Relaxed structures from a DFT study of these cases:
- tetrakis(tert-butoxo)hafnium adsorbed on β-Si3N4(0001) with 6.0 OH and 6.0 NH per nm²
- the reaction O-H* + Hf(OtBu)4 → O-Hf(OtBu)3* + tBuOH (Hf(OtBu)4 = tetrakis(tert-butoxo)hafnium) on β-Si3N4(0001) with 6.0 OH and 6.0 NH per nm²
- the reaction N-H* + Hf(OtBu)4 → N-Hf(OtBu)3* + tBuOH (Hf(OtBu)4 = tetrakis(tert-butoxo)hafnium) on β-Si3N4(0001) with 6.0 OH and 6.0 NH per nm²

They can include metastable forms and reference structures, such as a clean host or a free molecule. Learned potentials proposed many of the starting structures, and made any amorphous part.

A slab (C16H72HfN60O13Si45), relaxed in r2SCAN+rVV10 with the first 60 atoms held:
207
Lattice="13.1581 0 0 -6.5791 11.3953 0 0 0 30" pbc="T T F"
H 10.907 0.976 6
H 6.859 1.361 6
H 1.971 1.461 6
H 4.328 4.775 6
H 0.28 5.159 6
H 8.55 5.26 6
H -2.251 8.573 6
H 6.859 8.958 6
H 1.971 9.058 6
H 4.546 1.866 6.36
H -0.657 2.727 6.36
H 9.268 3.005 6.359
H -2.033 5.664 6.36
H 5.922 6.525 6.36
H 2.69 6.803 6.359
H 4.546 9.463 6.36
H -0.657 10.323 6.36
H -3.89 10.602 6.359
N 8.772 0 7.197
Si 10.487 0.212 7.197
Si 7.731 1.378 7.197
Si 1.52 2.207 7.197
N -0.203 2.392 7.197
N 4.609 2.426 7.197
N 8.752 2.779 7.197
N 2.193 3.798 7.197
Si 3.908 4.011 7.197
Si 1.152 5.177 7.197
Si 8.099 6.006 7.197
N -1.97 6.225 7.197
N 6.376 6.19 7.197
N 2.173 6.577 7.197
N -4.386 7.597 7.197
Si -2.672 7.809 7.197
Si 7.731 8.975 7.197
Si 1.52 9.804 7.197
N -0.203 9.989 7.197
N 4.609 10.023 7.197
N -4.406 10.375 7.197
N 4.386 0 8.649
N 10.985 1.02 8.649
N 1.97 1.372 8.649
N 6.782 1.406 8.649
Si 5.059 1.591 8.649
Si -1.152 2.42 8.649
Si 9.251 3.586 8.649
N -2.193 3.798 8.649
N 4.406 4.818 8.649
N 0.203 5.205 8.649
N 8.549 5.171 8.649
Si -1.52 5.39 8.649
Si 5.427 6.218 8.649
Si 2.672 7.384 8.649
N 4.386 7.597 8.649
N -2.173 8.617 8.649
N 1.97 8.969 8.649
N 6.782 9.003 8.649
Si 5.059 9.188 8.649
Si -1.152 10.017 8.649
Si -3.908 11.183 8.649
Si 10.494 0.199 10.097
Si 7.738 1.384 10.104
Si 1.505 2.208 10.1
N -0.221 2.401 10.098
N 4.619 2.414 10.103
N 8.76 2.79 10.103
N 2.189 3.798 10.116
Si 3.909 4 10.096
Si 1.159 5.188 10.097
Si 8.083 6.008 10.097
N -1.971 6.206 10.099
N 6.358 6.195 10.1
N 2.184 6.589 10.098
N -4.387 7.597 10.12
Si -2.666 7.797 10.097
Si 7.743 8.991 10.098
Si 1.507 9.806 10.095
N -0.218 9.991 10.098
N 4.616 10.006 10.1
N -4.389 10.39 10.103
N 2.197 11.393 10.117
N 11.001 0.998 11.546
N 4.381 4.822 11.537
N 0.212 5.23 11.545
N 8.519 5.173 11.549
N -2.163 8.596 11.545
N 1.954 8.971 11.54
N 6.802 9.027 11.549
N 1.947 1.377 11.55
N 6.805 1.398 11.56
Si 5.084 1.597 11.573
Si -1.162 2.412 11.562
Si 9.233 3.599 11.57
Si -1.508 5.388 11.564
Si 5.411 6.203 11.562
Si 2.669 7.399 11.559
Si 5.083 9.185 11.562
Si -1.157 10.003 11.565
Si -3.903 11.208 11.567
N 4.397 0.002 11.664
N 10.956 3.799 11.672
N 4.388 7.6 11.667
N 4.596 2.499 12.93
Si 10.487 0.222 13.011
Si 7.722 1.338 13.03
Si 1.549 2.219 13.021
N -0.162 2.427 12.962
N 8.741 2.728 12.987
Si 3.883 4.03 13.006
Si 1.143 5.159 13.01
Si 8.115 6.023 13.009
N 6.411 6.21 12.97
N -2.011 6.254 12.971
N 2.169 6.539 12.973
Si -2.693 7.829 13.008
Si 7.733 8.966 13.016
Si 1.554 9.812 13.005
N -0.151 9.993 12.968
N 4.588 10.043 12.974
N -4.4 10.338 12.971
N 2.186 3.808 13.138
N -4.389 7.603 13.138
N 2.216 11.39 13.137
H 9.538 2.621 13.615
H -0.463 3.148 13.617
H -2.482 5.635 13.631
H 2.953 6.413 13.614
H 6.1 6.919 13.633
H 4.1 9.424 13.623
H -3.637 10.258 13.643
H -0.462 10.699 13.636
H 4.701 1.994 13.803
H 11.858 1.428 14.209
H 8.484 4.253 14.24
H -0.561 5.76 14.244
H 1.949 8.018 14.173
H 6.015 9.556 14.223
H 1.848 0.442 14.256
O 10.947 1.097 14.313
O 6.674 1.235 14.273
O 2.009 1.395 14.346
O 4.31 4.916 14.314
O 0.156 5.108 14.311
H 5.24 5.188 14.271
O 8.668 5.205 14.312
O -2.266 8.705 14.318
O 6.754 8.931 14.324
H -1.338 8.984 14.306
O 2.111 8.972 14.292
H 6.949 1.25 15.227
H 6.602 3.465 15.249
H 0.276 7.838 15.574
H 9.06 2.639 15.763
H -3.005 11.196 15.884
C 6.499 3.698 16.309
H -4.555 10.477 16.368
H 6.73 4.756 16.454
C -0.148 7.507 16.524
H -1.236 7.571 16.457
H 5.457 3.526 16.587
H 0.139 6.466 16.682
C -3.531 10.683 16.693
C 8.885 3.001 16.777
H 9.187 4.049 16.831
H 2.34 8.653 16.816
O 7.078 1.446 16.925
H 2.932 2.025 16.873
H -3.032 9.729 16.875
C 7.42 2.829 17.156
H 1.376 1.4 17.416
H 9.519 2.411 17.441
O 0.017 9.744 17.352
C 0.371 8.39 17.648
C 2.426 1.513 17.692
C 1.89 8.315 17.749
C 3.068 0.155 17.947
H 2.216 7.292 17.95
Hf 6.309 0.073 18.15
O 4.428 0.378 18.307
H 2.49 2.128 18.591
C 7.215 3.16 18.63
H 2.242 8.956 18.562
H 7.457 4.206 18.825
H 6.169 3.003 18.917
H -1.369 8.105 18.899
H -5.238 10.632 18.88
C -0.284 7.994 18.967
C -4.19 10.834 19.109
H -0.059 6.955 19.217
H 7.852 2.537 19.258
H -3.69 9.885 19.31
H 0.085 8.629 19.775
O 7.072 0.089 19.912
H 2.437 0.054 20.01
C 7.06 0.041 21.333
H 4.905 0.149 21.416
H 1.463 9.508 21.387
H -1.037 9.894 21.403
H 2.567 10.891 21.406
H 8.241 1.843 21.528
H 6.49 2.119 21.521
C 1.613 10.516 21.778
C -0.874 10.902 21.788
C 7.281 1.452 21.869
H 1.661 10.461 22.867
H -0.932 10.868 22.878
H 7.278 1.451 22.96

A slab (C16H72HfN60O13Si45), relaxed in r2SCAN+rVV10 with the first 60 atoms held:
207
Lattice="13.1581 0 0 -6.5791 11.3953 0 0 0 30" pbc="T T F"
H 10.907 0.976 6
H 6.859 1.361 6
H 1.971 1.461 6
H 4.328 4.775 6
H 0.28 5.159 6
H 8.55 5.26 6
H -2.251 8.573 6
H 6.859 8.958 6
H 1.971 9.058 6
H 4.546 1.866 6.36
H -0.657 2.727 6.36
H 9.268 3.005 6.359
H -2.033 5.664 6.36
H 5.922 6.525 6.36
H 2.69 6.803 6.359
H 4.546 9.463 6.36
H -0.657 10.323 6.36
H -3.89 10.602 6.359
N 8.772 0 7.197
Si 10.487 0.212 7.197
Si 7.731 1.378 7.197
Si 1.52 2.207 7.197
N -0.203 2.392 7.197
N 4.609 2.426 7.197
N 8.752 2.779 7.197
N 2.193 3.798 7.197
Si 3.908 4.011 7.197
Si 1.152 5.177 7.197
Si 8.099 6.006 7.197
N -1.97 6.225 7.197
N 6.376 6.19 7.197
N 2.173 6.577 7.197
N -4.386 7.597 7.197
Si -2.672 7.809 7.197
Si 7.731 8.975 7.197
Si 1.52 9.804 7.197
N -0.203 9.989 7.197
N 4.609 10.023 7.197
N -4.406 10.375 7.197
N 4.386 0 8.649
N 10.985 1.02 8.649
N 1.97 1.372 8.649
N 6.782 1.406 8.649
Si 5.059 1.591 8.649
Si -1.152 2.42 8.649
Si 9.251 3.586 8.649
N -2.193 3.798 8.649
N 4.406 4.818 8.649
N 0.203 5.205 8.649
N 8.549 5.171 8.649
Si -1.52 5.39 8.649
Si 5.427 6.218 8.649
Si 2.672 7.384 8.649
N 4.386 7.597 8.649
N -2.173 8.617 8.649
N 1.97 8.969 8.649
N 6.782 9.003 8.649
Si 5.059 9.188 8.649
Si -1.152 10.017 8.649
Si -3.908 11.183 8.649
N 8.773 0.002 10.114
Si 10.492 0.201 10.097
Si 7.741 1.39 10.096
Si 1.503 2.211 10.095
N -0.222 2.4 10.102
N 4.611 2.408 10.096
N 8.767 2.791 10.099
N 2.192 3.799 10.122
Si 3.913 3.997 10.1
Si 1.159 5.189 10.107
Si 8.08 6.007 10.095
N -1.958 6.205 10.106
N 6.356 6.198 10.098
N 2.179 6.593 10.104
N -4.385 7.594 10.119
Si -2.664 7.792 10.098
Si 7.741 8.986 10.095
Si 1.507 9.807 10.105
N -0.22 9.991 10.101
N 4.618 10.011 10.096
N -4.391 10.385 10.096
N 10.994 0.998 11.55
N 1.94 1.373 11.541
N 6.798 1.429 11.544
N 8.515 5.172 11.544
N 6.804 9.028 11.548
Si 5.078 1.583 11.555
Si -1.165 2.407 11.566
Si 9.243 3.605 11.562
N 4.419 4.791 11.552
N 0.224 5.205 11.572
Si -1.494 5.385 11.573
Si 5.4 6.213 11.556
Si 2.661 7.413 11.568
N 4.382 7.609 11.646
N -2.164 8.586 11.551
N 1.945 8.985 11.563
Si 5.082 9.188 11.556
Si -1.164 9.995 11.564
Si -3.909 11.201 11.553
N -2.195 3.8 11.67
N -2.19 11.391 11.653
N 2.172 6.537 12.944
Si 10.46 0.218 13.01
Si 7.729 1.354 13.01
Si 1.541 2.217 13.007
N -0.164 2.42 12.973
N 4.56 2.432 12.957
N 8.757 2.731 12.968
Si 3.9 4.017 13.023
Si 1.18 5.171 13.031
Si 8.093 6.016 13.004
N -1.995 6.243 12.981
N 6.397 6.244 12.954
Si -2.685 7.812 13.018
Si 7.741 8.955 13.01
Si 1.522 9.8 13.042
N -0.179 10.007 12.98
N 4.572 10.044 12.961
N -4.381 10.323 12.96
N 8.773 7.587 13.149
N 2.185 11.393 13.122
N 2.201 3.793 13.161
H 4.095 1.808 13.616
H 9.528 2.636 13.631
H 6.09 6.95 13.623
H 4.106 9.413 13.612
H -3.601 10.215 13.608
H -0.487 10.723 13.638
H -0.483 3.104 13.657
H -2.442 5.625 13.656
H 2.728 6.692 13.78
H 1.897 0.388 14.143
H 8.397 4.187 14.143
H 6.015 1.958 14.231
H 5.321 5.149 14.226
H 6.031 9.564 14.233
O 10.91 1.077 14.326
O 2.064 1.339 14.278
O 6.747 1.325 14.316
H 11.832 1.374 14.275
O 4.415 4.817 14.344
O 8.542 5.139 14.295
O -2.249 8.697 14.319
O 6.777 8.948 14.322
H -1.325 8.99 14.263
O 0.288 5.17 14.421
H -0.487 5.756 14.417
O 2.065 9.085 14.381
H 1.836 8.258 14.853
H 4.43 7.104 15.004
H -2.384 4.284 15.079
H 4.146 8.816 15.418
H -3.371 6.705 15.807
C 4.38 7.832 15.814
H 3.194 2.281 16.146
C 10.736 4.027 16.138
O 2.114 6.978 16.162
H 0.757 1.436 16.272
H 9.792 3.509 16.323
H 5.363 7.885 16.283
H -1.6 3.339 16.35
O -1.052 5.91 16.685
C -3.394 6.294 16.813
C 3.328 7.412 16.833
C -2.284 5.271 17.015
H 4.139 5.421 16.954
H 8.781 5.85 16.977
O 1.352 3.838 17.132
Hf 0.84 5.684 17.081
H 2.627 9.43 17.074
C 3.196 2.323 17.234
C 0.805 1.53 17.356
H -3.25 7.118 17.515
H 3.546 1.364 17.622
H 3.89 3.101 17.558
C 3.898 6.24 17.635
H -0.19 1.77 17.738
C 1.79 2.629 17.74
C 2.983 8.613 17.705
H 1.111 0.569 17.775
H 4.81 6.541 18.154
H 3.859 8.96 18.257
H 3.199 5.885 18.396
H 2.199 8.356 18.413
C -2.261 4.833 18.476
H -1.43 4.146 18.661
H 9.967 4.327 18.742
O 0.905 6.182 18.934
H -2.144 5.705 19.12
C 1.8 2.813 19.253
H 2.452 3.644 19.531
H 0.793 3.029 19.613
H 2.159 1.908 19.748
H 0.399 8.682 19.671
H -1.056 7.692 19.837
C 0.776 6.635 20.276
H 2.68 7.699 20.297
C -0.076 7.902 20.269
H -0.866 5.286 20.733
H 2.774 6.008 20.812
C 2.166 6.914 20.849
C 0.112 5.554 21.126
H 0.734 4.659 21.155
H -0.215 8.281 21.283
H 2.083 7.226 21.892
H -0.015 5.914 22.149

A slab (C16H72HfN60O13Si45), relaxed in r2SCAN+rVV10 with the first 60 atoms held:
207
Lattice="13.1581 0 0 -6.5791 11.3953 0 0 0 30" pbc="T T F"
H 10.907 0.976 6
H 6.859 1.361 6
H 1.971 1.461 6
H 4.328 4.775 6
H 0.28 5.159 6
H 8.55 5.26 6
H -2.251 8.573 6
H 6.859 8.958 6
H 1.971 9.058 6
H 4.546 1.866 6.36
H -0.657 2.727 6.36
H 9.268 3.005 6.359
H -2.033 5.664 6.36
H 5.922 6.525 6.36
H 2.69 6.803 6.359
H 4.546 9.463 6.36
H -0.657 10.323 6.36
H -3.89 10.602 6.359
N 8.772 0 7.197
Si 10.487 0.212 7.197
Si 7.731 1.378 7.197
Si 1.52 2.207 7.197
N -0.203 2.392 7.197
N 4.609 2.426 7.197
N 8.752 2.779 7.197
N 2.193 3.798 7.197
Si 3.908 4.011 7.197
Si 1.152 5.177 7.197
Si 8.099 6.006 7.197
N -1.97 6.225 7.197
N 6.376 6.19 7.197
N 2.173 6.577 7.197
N -4.386 7.597 7.197
Si -2.672 7.809 7.197
Si 7.731 8.975 7.197
Si 1.52 9.804 7.197
N -0.203 9.989 7.197
N 4.609 10.023 7.197
N -4.406 10.375 7.197
N 4.386 0 8.649
N 10.985 1.02 8.649
N 1.97 1.372 8.649
N 6.782 1.406 8.649
Si 5.059 1.591 8.649
Si -1.152 2.42 8.649
Si 9.251 3.586 8.649
N -2.193 3.798 8.649
N 4.406 4.818 8.649
N 0.203 5.205 8.649
N 8.549 5.171 8.649
Si -1.52 5.39 8.649
Si 5.427 6.218 8.649
Si 2.672 7.384 8.649
N 4.386 7.597 8.649
N -2.173 8.617 8.649
N 1.97 8.969 8.649
N 6.782 9.003 8.649
Si 5.059 9.188 8.649
Si -1.152 10.017 8.649
Si -3.908 11.183 8.649
Si 10.482 0.204 10.099
Si 7.737 1.39 10.097
Si 1.507 2.211 10.096
N -0.22 2.392 10.099
N 4.612 2.409 10.099
N 8.758 2.794 10.098
N 2.193 3.801 10.123
Si 3.914 3.998 10.099
Si 1.162 5.193 10.101
Si 8.085 6.007 10.096
N -1.961 6.206 10.103
N 6.36 6.195 10.098
N 2.191 6.59 10.1
N -4.382 7.595 10.119
Si -2.661 7.793 10.097
Si 7.741 8.982 10.1
Si 1.503 9.803 10.1
N -0.222 9.993 10.099
N 4.617 10.014 10.1
N -4.393 10.386 10.102
N 2.184 11.393 10.111
N 10.942 1.021 11.546
N 1.973 1.386 11.54
N 6.795 1.437 11.549
N 8.521 5.175 11.549
N -2.158 8.59 11.55
Si 5.076 1.587 11.561
Si -1.173 2.396 11.558
Si 9.246 3.603 11.559
N 4.424 4.791 11.552
N 0.226 5.227 11.557
Si -1.493 5.376 11.565
Si 5.414 6.21 11.558
Si 2.673 7.406 11.564
N 1.938 8.968 11.551
N 6.805 9.009 11.554
Si 5.081 9.199 11.567
Si -1.159 10.001 11.564
Si -3.91 11.204 11.56
N 10.962 3.798 11.653
N 4.394 7.603 11.656
N -2.191 11.392 11.666
N -0.15 2.389 12.915
N 4.572 10.081 12.93
Si 10.467 0.227 13.021
Si 7.73 1.366 13.013
Si 1.528 2.218 13.004
N 4.568 2.44 12.974
N 8.755 2.747 12.975
Si 3.896 4.021 13.02
Si 1.156 5.153 13.027
Si 8.118 6.022 13.008
N -2.004 6.234 12.973
N 6.414 6.227 12.967
N 2.195 6.523 12.961
Si -2.678 7.809 13.009
Si 7.727 8.966 13.016
Si 1.547 9.813 13.021
N -0.167 10.016 12.972
N -4.392 10.337 12.985
N 8.758 0.006 13.126
N -4.377 7.602 13.137
N 2.201 3.794 13.169
H 4.086 1.815 13.62
H 9.537 2.642 13.622
H -2.464 5.61 13.636
H 2.958 6.451 13.632
H 6.106 6.952 13.613
H -3.593 10.206 13.608
H -0.467 10.742 13.624
H -0.626 2.621 13.777
H 4.582 9.533 13.781
H 1.871 0.4 14.129
H 6.002 1.965 14.206
H 8.465 4.234 14.207
H 5.29 5.212 14.204
H -0.535 5.805 14.238
H 1.848 8.031 14.244
H -1.308 9.015 14.208
O 10.86 1.129 14.308
O 2.01 1.352 14.305
O 6.749 1.351 14.322
O 4.381 4.883 14.323
O 8.626 5.189 14.322
O -2.215 8.675 14.318
O 6.68 8.925 14.259
O 2.017 8.982 14.343
O 0.209 5.191 14.353
H 11.495 0.978 15.035
H 6.872 9.258 15.165
H 3.963 0.172 15.333
H -1.34 3.61 15.32
H 8.43 7.69 15.7
H 10.27 2.874 15.819
H 3.388 2.562 15.985
H 5.878 7.365 15.958
C 11.169 3.381 16.165
H 5.451 0.143 16.289
C -2.206 11.378 16.327
O 12.364 1.286 16.646
H -2.283 4.333 16.612
H -2.401 10.335 16.584
H 4.955 2.618 16.819
C 8.498 7.774 16.783
C 3.896 2.375 16.931
H 0.627 3.533 16.867
O 6.955 9.631 16.869
C 6.014 7.417 17.038
H -3.83 8.441 17.023
C -1.262 2.546 17.212
H 8.725 6.78 17.173
C 3.72 0.917 17.339
O 2.328 0.628 17.379
H 6.169 6.403 17.411
C 7.206 8.298 17.395
H 5.1 7.815 17.481
Hf 0.52 0.086 17.557
H 3.466 3.038 17.685
C -0.038 3.313 17.704
H 10.078 1.656 17.939
H -0.33 4.257 18.169
C 10.919 2.225 18.338
H 0.518 2.741 18.454
C 4.285 0.667 18.733
H 5.355 0.88 18.759
H 10.535 3.145 18.785
C 7.357 8.383 18.905
H -2.447 11.02 19.02
H 11.4 1.632 19.115
H -4.945 9.01 19.166
H 7.529 7.388 19.322
O 0.15 0.117 19.43
H 6.463 8.805 19.365
H 3.785 1.31 19.461
H 1.384 2.117 20.679
H -0.367 2.384 20.737
C 0.226 0.299 20.841
H -4.263 11.151 20.878
H 11.232 0.402 21.056
C 0.45 1.78 21.133
H 5.321 10.166 21.198
H -5.361 9.811 21.254
C -5.187 10.878 21.39
C 5.489 11.216 21.445
H 0.512 1.949 22.21
H -5.06 11.071 22.457
H 5.504 11.317 22.531

A slab (C16H72HfN60O13Si45), relaxed in r2SCAN+rVV10 with the first 60 atoms held:
207
Lattice="13.1581 0 0 -6.5791 11.3953 0 0 0 30" pbc="T T F"
H 10.907 0.976 6
H 6.859 1.361 6
H 1.971 1.461 6
H 4.328 4.775 6
H 0.28 5.159 6
H 8.55 5.26 6
H -2.251 8.573 6
H 6.859 8.958 6
H 1.971 9.058 6
H 4.546 1.866 6.36
H -0.657 2.727 6.36
H 9.268 3.005 6.359
H -2.033 5.664 6.36
H 5.922 6.525 6.36
H 2.69 6.803 6.359
H 4.546 9.463 6.36
H -0.657 10.323 6.36
H -3.89 10.602 6.359
N 8.772 0 7.197
Si 10.487 0.212 7.197
Si 7.731 1.378 7.197
Si 1.52 2.207 7.197
N -0.203 2.392 7.197
N 4.609 2.426 7.197
N 8.752 2.779 7.197
N 2.193 3.798 7.197
Si 3.908 4.011 7.197
Si 1.152 5.177 7.197
Si 8.099 6.006 7.197
N -1.97 6.225 7.197
N 6.376 6.19 7.197
N 2.173 6.577 7.197
N -4.386 7.597 7.197
Si -2.672 7.809 7.197
Si 7.731 8.975 7.197
Si 1.52 9.804 7.197
N -0.203 9.989 7.197
N 4.609 10.023 7.197
N -4.406 10.375 7.197
N 4.386 0 8.649
N 10.985 1.02 8.649
N 1.97 1.372 8.649
N 6.782 1.406 8.649
Si 5.059 1.591 8.649
Si -1.152 2.42 8.649
Si 9.251 3.586 8.649
N -2.193 3.798 8.649
N 4.406 4.818 8.649
N 0.203 5.205 8.649
N 8.549 5.171 8.649
Si -1.52 5.39 8.649
Si 5.427 6.218 8.649
Si 2.672 7.384 8.649
N 4.386 7.597 8.649
N -2.173 8.617 8.649
N 1.97 8.969 8.649
N 6.782 9.003 8.649
Si 5.059 9.188 8.649
Si -1.152 10.017 8.649
Si -3.908 11.183 8.649
N 8.772 0 10.119
Si 10.493 0.198 10.099
Si 7.74 1.391 10.098
Si 1.504 2.21 10.096
N -0.222 2.397 10.101
N 4.613 2.409 10.099
N 8.766 2.792 10.101
N 2.192 3.799 10.117
Si 3.912 3.997 10.096
Si 1.161 5.19 10.098
Si 8.083 6.008 10.098
N -1.967 6.206 10.1
N 6.358 6.196 10.1
N 2.186 6.591 10.101
N -4.386 7.597 10.121
Si -2.666 7.795 10.098
Si 7.739 8.987 10.099
Si 1.505 9.807 10.098
N -0.221 9.995 10.1
N 4.615 10.005 10.102
N -4.393 10.388 10.1
N 1.944 1.377 11.544
N 6.8 1.429 11.549
N 4.415 4.795 11.544
N 0.219 5.227 11.549
N 8.522 5.175 11.55
N -2.163 8.591 11.547
N 10.993 0.994 11.551
Si 5.079 1.587 11.562
Si -1.166 2.403 11.565
Si 9.244 3.605 11.565
Si -1.501 5.387 11.565
Si 5.414 6.205 11.564
Si 2.664 7.405 11.565
N 1.943 8.975 11.55
N 6.8 9.023 11.552
Si 5.08 9.185 11.567
Si -1.165 10.002 11.564
Si -3.914 11.201 11.564
N 4.386 0 11.663
N -2.192 3.798 11.666
N 4.385 7.598 11.664
Si 10.47 0.222 13.02
Si 7.731 1.36 13.017
Si 1.536 2.221 13.005
N -0.167 2.409 12.971
N 4.569 2.446 12.967
N 8.757 2.735 12.972
Si 3.886 4.019 13.005
Si 1.151 5.161 13.015
Si 8.113 6.017 13.017
N -2.008 6.246 12.969
N 6.411 6.216 12.968
N 2.174 6.537 12.972
Si -2.686 7.821 13.016
Si 7.734 8.956 13.018
Si 1.537 9.816 13.018
N -0.166 10.018 12.968
N 4.572 10.044 12.973
N -4.404 10.333 12.968
N 8.772 0.002 13.142
N 2.19 3.801 13.127
N -4.384 7.596 13.148
H 4.102 1.826 13.629
H 9.526 2.643 13.635
H -0.475 3.115 13.639
H -2.453 5.625 13.644
H 2.941 6.452 13.64
H 6.095 6.91 13.645
H 4.12 9.423 13.646
H -3.645 10.261 13.646
H -0.473 10.73 13.632
H 6.022 1.961 14.246
H 8.438 4.229 14.237
H -1.309 9.005 14.239
H 1.864 0.472 14.308
O 10.918 1.088 14.329
O 6.749 1.321 14.32
O 2.083 1.416 14.315
H 11.842 1.376 14.284
O 4.315 4.881 14.319
O 0.183 5.106 14.329
H 5.238 5.175 14.312
O 8.625 5.178 14.32
H -0.534 5.758 14.302
H 1.874 8.048 14.277
O -2.227 8.698 14.311
O 6.765 8.914 14.331
O 2.062 8.998 14.328
H 6.041 9.558 14.28
H 4.971 7.556 15.686
H -2.836 6.304 15.912
H -4.005 9.952 16.023
H 3.459 6.73 16.138
H 3.297 0.181 16.196
H 6.384 5.576 16.413
H 6.838 10.823 16.371
C 4.271 7.362 16.504
H 0.835 1.102 16.565
H -1.357 5.622 16.642
C -3.613 10.685 16.733
H 4.907 4.671 16.828
C -2.192 6.312 16.793
H 3.857 8.317 16.832
H 8.895 4.524 16.933
H -1.798 7.322 16.918
C 0.632 0.165 17.087
C 5.652 5.374 17.203
H -2.749 10.235 17.227
H 10.321 3.769 17.675
C 5.006 6.68 17.658
H -0.147 0.338 17.832
C 9.54 4.52 17.813
C -4.686 11.028 17.765
H 6.186 4.913 18.037
C -3.014 5.907 18.013
O 6.025 7.55 18.1
O 9.085 6.834 18.15
H 2.694 1.579 18.291
H 3.24 5.757 18.523
O -5.021 9.841 18.45
H 8.942 4.24 18.682
C 2.423 0.641 18.78
C 4.048 6.429 18.819
Hf 7.739 8.005 18.855
H -1.339 5.24 19.224
H 3.614 7.372 19.156
H 3.307 0.24 19.28
C -2.165 5.952 19.279
H -1.751 6.953 19.418
H 1.663 0.847 19.535
H 4.587 5.979 19.656
H -2.778 5.708 20.149
O 7.671 7.773 20.758
H 6.796 10.021 21.832
H -4.602 9.927 21.993
H 5.394 7.94 22.075
C 7.551 8.022 22.143
H 6.17 6.385 22.414
C 7.611 9.53 22.368
H -3.497 7.709 22.477
C 6.213 7.457 22.612
H 8.673 6.251 22.658
C 8.71 7.324 22.849
H -5.632 9.774 23.429
H 6.073 7.62 23.682
H 8.665 7.487 23.928
